Relaxed crystal structures

Sr2Cu2CoO2Se2 (I4/mmm), relaxed in r2SCAN:
{"group": "I4/mmm", "cell": {"a": 4.031, "c": 18.379}, "sites": [["Sr", "4e", 0, 0, 0.4119], ["Cu", "4d", 0, 0.5, 0.25], ["Co", "2a", 0, 0, 0], ["O", "4c", 0, 0.5, 0], ["Se", "4e", 0, 0, 0.1689]]}

CuNbO3F (P-1), relaxed in r2SCAN:
{"group": "P-1", "cell": {"a": 3.779, "b": 6.62, "c": 6.593, "alpha": 66.76, "beta": 86.75, "gamma": 81.34}, "sites": [["Cu", "2i", 0.2136, 0.3552, 0.1914], ["Nb", "2i", 0.2352, 0.1641, 0.7798], ["O", "2i", 0.1759, 0.3955, 0.8878], ["O", "2i", 0.2217, 0.3079, 0.4892], ["O", "2i", 0.2516, 0.9179, 0.1458], ["F", "2i", 0.3331, 0.85, 0.7588]]}

CuNbO3F (P-1), relaxed in r2SCAN:
{"group": "P-1", "cell": {"a": 4.7, "b": 5.844, "c": 5.089, "alpha": 94.93, "beta": 92.05, "gamma": 85.5}, "sites": [["Cu", "2i", 0.4973, 0.6604, 0.2367], ["Nb", "2i", -0.0594, 0.1514, 0.249], ["F", "2i", 0.2527, 0.3472, 0.4346], ["O", "2i", 0.2246, 0.874, 0.4195], ["O", "2i", 0.7235, 0.3902, 0.0972], ["O", "2i", 0.7789, 0.9039, 0.0525]]}

Ba2SrY2Cu2PtO10 (C2/m), relaxed in r2SCAN:
{"group": "C2/m", "cell": {"a": 12.426, "b": 5.737, "c": 7.34, "beta": 105.43}, "sites": [["Ba", "4i", 0.1502, 0, 0.5282], ["Sr", "2a", 0, 0, 0], ["Y", "4i", 0.3099, 0, 0.1253], ["Cu", "4i", 0.4148, 0, 0.8053], ["Pt", "2d", 0, 0.5, 0.5], ["O", "4i", 0.3332, 0, 0.4518], ["O", "8j", 0.0187, 0.2754, 0.7211], ["O", "8j", 0.1755, 0.2637, 0.1205]]}

La2CuFeO6 (R-3), relaxed in r2SCAN:
{"group": "R-3", "cell": {"a": 5.531, "c": 13.275}, "sites": [["La", "6c", 0, 0, 0.2497], ["Cu", "3a", 0, 0, 0], ["Fe", "3b", 0, 0, 0.5], ["O", "18f", 0.005, 0.4433, 0.2494]]}

La2CuFeO6 (P21/c), relaxed in r2SCAN:
{"group": "P2_1/n", "cell": {"a": 5.52, "b": 5.491, "c": 7.762, "beta": 90.05}, "sites": [["La", "4e", 0.9951, 0.0236, 0.2497], ["Cu", "2c", 0, 0.5, 0], ["Fe", "2b", 0.5, 0, 0], ["O", "4e", 0.0666, 0.4915, 0.2534], ["O", "4e", 0.7222, 0.2721, 0.0358], ["O", "4e", 0.7297, 0.2776, 0.4645]]}

La2CuFeO6 (R-3), relaxed in HSEsol:
{"group": "R-3", "cell": {"a": 5.478, "c": 13.137}, "sites": [["La", "6c", 0, 0, 0.2495], ["Cu", "3a", 0, 0, 0], ["Fe", "3b", 0, 0, 0.5], ["O", "18f", 0.0003, 0.4405, 0.25]]}
